BeCuGaTe3 (Cc)

This crystal was built from BeCuGaSe3 (Cm; itself a constructed crystal) by rearranging the Cu and Ga atoms into a pattern of space group Cc, then replacing Se by Te.

The geometry is from r2SCAN (VASP, 500 eV cutoff) under symmetry constraints. Single-point runs followed with the hybrid HSE06 (VASP). Values from PBEsol (VASP) follow a separate relaxation.

Computing times, on virtual CPUs of a shared AMD EPYC server
Method | k-points | One run
r2SCAN (VASP) | 5×5×4 | not given
r2SCAN (GPAW) | 5×5×4 | 15 min on 8 CPUs
PBEsol (VASP) | 5×5×4 | not given
MS1 (VASP) | 5×5×4 | not given
TPSS (VASP) | 5×5×4 | not given
DD-r2SCANH (VASP) | 3×3×2 | not given
HSE06 (VASP) | 3×3×2 | not given
One run is the wall time to compute the 12-atom cell from scratch, at fixed geometry with those k-points, plus any analysis of its bands, orbitals and charges, which differs between methods. One run of DD-r2SCANH (VASP) leaves out the run for its permittivity.

Spin-orbit coupling is left out of the properties listed below, though the crystal holds Te.

The crystal is monoclinic (Cc). Its primitive cell in POSCAR format:
BeCuGaTe3
1.0
3.6043 -6.2602 0.0035
7.2237 -0.0035 -0.0035
1.2072 2.0869 6.8218
Be Cu Ga Te
2 2 2 6
Direct
0.6634 0.658 0.0005
0.1613 0.1559 0.5005
0.0024 0.9867 0.0024
0.8326 0.8169 0.5024
0.4869 0.5065 0.4938
0.3128 0.3325 0.9938
0.9311 0.7107 0.8755
0.4496 0.1884 0.3839
0.6309 0.3697 0.8839
0.1086 0.8882 0.3755
0.8001 0.5249 0.3647
0.2944 0.0192 0.8647

Be has 4 Te at 2.43 to 2.49 Å; Ga has 4 Te at 2.59 to 2.67 Å; Cu has 4 Te at 2.55 to 2.57 Å.

Property | r2SCAN | HSE06 | PBEsol
Band gap (eV) | 1.09 | 1.67 | 0.80
Formation energy (eV/atom) | −0.370 | n/a | −0.256
Volume per atom (Å³) | 25.71 | n/a | 25.15
Harmonic-mean electron mass (m_e) | 0.277 | n/a | 0.238
Harmonic-mean hole mass (m_e) | 0.27 | n/a | 0.22

In r2SCAN the gap is indirect; the valence edge is mainly Te p and Cu d; the conduction edge is mainly Ga s and Te p.

At 0 K, the machine-learned potential MACE-MPA-0+D3(BJ) finds no imaginary vibration at the zone centre.